Relaxed structures from a DFT study of an interstitial O2 molecule in amorphous InGaZnO4 of low density (5.53 g/cm³)

They can include metastable forms and reference structures, such as a clean host or a free molecule. Learned potentials proposed many of the starting structures, and made any amorphous part.

A periodic cell (24 Ga, 24 In, 98 O and 24 Zn atoms, charge -2), relaxed in HSE06:
170
Lattice="13.2654 0 0 0 13.2654 0 0 0 13.2654" pbc="T T T"
In 7.469 1.943 0.112
Ga 2.845 1.633 0.271
O 11.457 3.188 0.259
O 6.029 3.611 0.494
Zn 10.44 9.618 0.631
Zn 13.11 2.224 0.679
O 1.612 5.119 0.865
O 1.685 6.575 0.916
O 6.69 8.738 0.907
O 8.764 10.794 1.022
O 6.275 0.429 1.11
O 3.562 8.641 1.133
Zn 9.906 5.972 1.234
O 7.867 5.733 1.298
O 4.148 11.937 1.3
In 10.011 12.556 1.254
O 1.937 0.394 1.352
Ga 2.3 11.828 1.4
In 5.023 9.969 1.548
Zn 3.392 4.609 1.572
O 3.399 2.706 1.657
Zn 10.238 3.074 1.822
O 9.345 7.812 1.778
O 12.094 12.517 1.762
Ga 7.11 4.204 1.887
Ga 7.511 7.444 1.865
O 8.161 2.699 2.046
O 11.256 9.754 2.348
Zn 2.771 7.377 2.413
Ga 5.38 13.01 2.543
O 10.29 1.295 2.563
O 10.584 4.802 2.618
O 0.18 2.135 2.651
O 1.403 11.008 2.752
O 3.953 5.835 2.904
Zn 8.069 10.802 2.854
Zn 12.684 10.883 2.987
O 6.151 11.218 3.033
In 2.326 1.629 3.068
Ga 10.144 8.623 3.224
In 12.097 0.701 3.35
O 9.16 12.358 3.308
O 6.567 7.349 3.449
O 3.902 0.333 3.625
In 8.42 1.097 3.649
O 3.895 10.015 3.61
O 6.629 4.51 3.695
Ga 5.433 5.978 3.92
O 6.437 0.56 4.016
O 8.691 9.385 4.039
O 11.167 7.404 4.149
O 2.13 8.004 4.095
Ga 2.045 9.9 4.136
Ga 10.949 5.565 4.199
Zn 13.252 3.211 4.432
O 12.205 12.303 4.539
O 1.895 2.852 4.622
O 0.033 9.749 4.606
Ga 5.24 10.666 4.616
O 8.926 2.719 4.949
Zn 7.353 8.339 4.935
Zn 10.218 11.906 4.945
Ga 7.964 4.284 4.999
O 11.899 1.941 5.107
O 12.429 4.866 5.095
O 9.298 5.602 5.09
Ga 4.958 0.472 5.159
O 4.772 6.181 5.613
In 2.854 6.976 5.672
In 12.037 8.509 5.689
O 5.925 9.425 5.756
O 2.075 10.878 5.779
O 9.43 0.205 5.901
O 4.904 12.013 5.868
Ga 10.317 1.867 5.958
O 10.825 10.387 5.955
In 13.235 11.309 6.055
O 4.483 1.896 6.182
In 2.921 3.34 6.325
O 1.97 5.205 6.371
O 0.225 7.267 6.502
O 7.179 4.525 6.624
Ga 0.135 5.467 6.562
O 7.607 7.388 6.643
Ga 9.203 6.507 6.749
O 10.518 7.771 7.067
Zn 5.764 5.694 7.244
O 2.994 8.392 7.19
In 3.606 10.779 7.153
O 7.116 1.864 7.534
O 1.489 2.37 7.476
Zn 8.48 0.436 7.594
O 12.9 9.816 7.59
Ga 5.402 2.409 7.744
Zn 1.063 8.553 7.684
In 6.385 8.788 7.711
In 10.007 9.674 7.682
O 10.005 2.165 7.761
O 4.458 4.069 7.796
O 9.731 5.148 7.849
O 13.038 12.424 7.868
In 8.367 3.521 8.066
O 8.046 9.959 8.087
O 12.903 4.778 8.216
O 2.791 12.299 8.277
In 1.232 0.509 8.359
O 5.522 7.068 8.697
O 4.779 9.847 8.654
Ga 0.639 3.363 8.847
Ga 12.634 10.979 9.028
O 4.775 1.48 9.168
In 3.511 7.872 9.237
O 7.914 12.9 9.222
O 10.825 10.644 9.319
O 13.028 1.822 9.436
Zn 11.08 2.047 9.431
In 11.049 5.413 9.39
Zn 3.616 4.599 9.477
O 1.498 8.556 9.517
Zn 7.884 10.989 9.637
Zn 6.285 0.513 9.775
O 7.46 3.787 9.801
O 2.034 3.439 10.01
Ga 3.272 12.404 10.054
O 2.695 6.157 10.211
O 2.108 0.549 10.305
O 11.74 7.204 10.277
O 5.072 12.287 10.507
Zn 3.62 2.014 10.611
O 11.161 3.738 10.571
O 9.276 6.097 10.621
O 10.093 1.029 10.694
In 0.563 7.134 10.691
Zn 6.234 7.326 10.673
O 6.963 9.208 10.733
O 0.012 11.054 10.73
In 5.043 10.157 10.869
O 3 10.777 10.878
Zn 0.64 1.534 11.217
O 4.233 3.793 11.226
Ga 8.169 4.701 11.182
O 4.413 8.164 11.178
Zn 10.45 10.593 11.189
Ga 8.723 0.039 11.329
O 8.615 11.432 11.37
O 0.305 5.288 11.505
Ga 1.42 10.178 11.548
Ga 10.357 7.231 11.596
O 6.975 0.732 11.654
O 6.647 5.749 11.666
In 2.165 4.54 11.983
Zn 10.328 2.359 12.113
O 1.329 8.457 12.145
O 9.764 8.889 12.146
O 3.945 0.969 12.296
Zn 11.955 4.678 12.348
Ga 5.363 4.67 12.386
O 12.718 0.889 12.535
O 8.669 3.46 12.462
O 1.508 2.628 12.715
In 7.726 9.879 12.671
In 5.405 12.832 12.674
In 3.13 7.535 12.755
O 5.776 10.789 12.793
O 11.093 11.236 12.862
O 10.972 6.229 12.973
In 12.847 12.226 13.014
O 3.936 5.604 13.071
O 1.373 11.251 13.143
O 9.177 0.603 13.159

A periodic cell (24 Ga, 24 In, 96 O and 24 Zn atoms), relaxed in r2SCAN:
168
Lattice="13.2654 0 0 0 13.2654 0 0 0 13.2654" pbc="T T T"
In 7.538 1.86 0.13
Ga 2.807 1.656 0.231
O 11.435 3.143 0.268
Zn 13.063 2.127 0.675
O 5.776 3.875 0.705
Zn 10.465 9.566 0.655
O 6.742 8.663 0.81
O 8.779 10.757 1.024
O 6.273 0.437 1.085
O 3.684 8.605 1.057
In 10.057 12.512 1.236
O 1.947 0.375 1.298
O 7.97 5.73 1.291
Zn 9.985 5.961 1.265
O 4.186 11.925 1.253
In 5.157 10 1.392
Ga 2.334 11.805 1.384
O 3.24 2.783 1.624
Zn 3.965 4.497 1.636
O 12.155 12.517 1.746
Ga 7.588 7.442 1.848
O 9.422 7.824 1.783
Zn 10.243 3.052 1.853
Ga 7.167 4.239 1.9
O 8.146 2.691 2.023
O 11.306 9.762 2.353
O 10.282 1.263 2.55
Ga 5.4 12.992 2.521
O 0.177 2.134 2.627
O 10.65 4.765 2.628
Zn 3.472 7.78 2.744
O 4.176 5.945 2.81
O 1.459 10.998 2.76
Zn 8.101 10.768 2.856
In 2.297 1.592 3.05
Zn 12.727 10.899 2.97
O 6.162 11.165 2.988
Ga 10.216 8.624 3.25
O 9.2 12.305 3.31
In 12.103 0.686 3.353
O 6.648 7.395 3.446
O 3.927 9.781 3.544
O 3.905 0.312 3.577
In 8.451 1.028 3.695
O 6.697 4.513 3.72
O 6.45 0.499 3.998
Ga 5.566 6 3.992
O 11.226 7.368 4.145
O 2.145 7.929 4.096
O 8.775 9.406 4.078
Ga 10.983 5.531 4.217
Ga 2.001 9.843 4.151
Zn 0.015 3.193 4.451
O 12.23 12.271 4.524
O 1.929 2.889 4.571
O 0.06 9.706 4.581
Ga 5.25 10.55 4.551
O 8.98 2.685 4.942
Zn 10.246 11.843 4.93
Ga 8.02 4.242 5.023
Zn 7.456 8.342 4.952
Ga 4.957 0.398 5.13
O 11.943 1.921 5.116
O 12.464 4.847 5.123
O 9.332 5.581 5.095
O 4.782 6.182 5.627
In 2.812 6.931 5.739
In 12.113 8.441 5.696
O 5.947 9.353 5.729
O 2.082 10.844 5.761
O 4.884 11.917 5.777
O 9.466 0.171 5.886
Ga 10.362 1.841 5.971
O 10.922 10.362 5.954
In 13.218 11.266 6.065
O 4.523 1.83 6.156
In 2.966 3.283 6.295
O 2 5.138 6.459
O 0.351 7.239 6.519
O 7.191 4.45 6.63
Ga 0.163 5.434 6.594
O 7.644 7.337 6.636
Ga 9.252 6.473 6.756
O 10.595 7.706 7.085
In 3.628 10.717 7.122
Zn 5.831 5.677 7.232
O 2.997 8.4 7.22
O 1.485 2.291 7.39
Zn 8.56 0.38 7.603
O 7.171 1.791 7.57
O 12.91 9.752 7.63
Ga 5.462 2.381 7.695
O 4.518 4.039 7.729
In 6.45 8.77 7.699
In 10.092 9.633 7.683
O 10.047 2.131 7.776
Zn 1.084 8.534 7.782
O 9.748 5.098 7.853
O 13.036 12.377 7.888
O 8.112 9.972 8.011
In 8.386 3.471 8.104
O 12.921 4.753 8.247
In 1.266 0.448 8.33
O 2.799 12.219 8.279
O 4.835 9.82 8.639
O 5.574 7.029 8.686
Ga 0.664 3.294 8.754
O 4.805 1.466 9.124
Ga 12.668 10.942 9.061
In 3.575 7.86 9.221
O 7.972 12.873 9.243
O 10.852 10.63 9.341
O 13.062 1.783 9.418
Zn 11.133 2.039 9.434
Zn 3.696 4.606 9.363
In 11.052 5.379 9.395
O 1.547 8.576 9.625
Zn 7.999 10.94 9.605
Zn 6.32 0.501 9.724
O 7.392 3.863 9.786
O 2.103 3.417 9.874
Ga 3.266 12.346 10.057
O 2.725 6.123 10.174
O 2.135 0.524 10.303
O 11.787 7.143 10.308
O 5.079 12.305 10.487
Zn 3.673 1.981 10.56
O 11.262 3.731 10.619
Zn 6.351 7.312 10.604
O 10.067 1.087 10.664
O 9.27 6.072 10.654
In 0.594 7.091 10.738
O 7.055 9.184 10.652
In 5.143 10.169 10.798
O 0.05 10.982 10.773
O 3.065 10.714 10.906
O 4.53 8.146 11.132
Zn 0.632 1.471 11.194
O 4.284 3.819 11.17
Ga 8.117 4.702 11.207
Zn 10.517 10.565 11.206
Ga 8.738 0.014 11.262
O 8.678 11.404 11.351
Ga 1.479 10.082 11.55
O 6.994 0.729 11.626
Ga 10.385 7.186 11.627
O 6.608 5.789 11.734
In 2.218 4.44 11.764
O 0.426 5.389 11.88
Zn 10.322 2.321 12.137
O 9.812 8.857 12.149
O 3.985 1.059 12.291
O 1.401 8.36 12.259
Zn 11.971 4.622 12.355
Ga 5.28 4.744 12.398
O 12.709 0.838 12.507
O 8.598 3.448 12.483
In 7.814 9.841 12.621
In 5.404 12.849 12.628
O 1.465 2.647 12.657
In 3.273 7.551 12.657
O 5.864 10.796 12.732
O 11.122 11.191 12.888
O 11.036 6.198 12.998
In 12.901 12.163 12.993
O 9.229 0.566 13.119
O 3.624 5.533 13.105
O 1.43 11.178 13.14
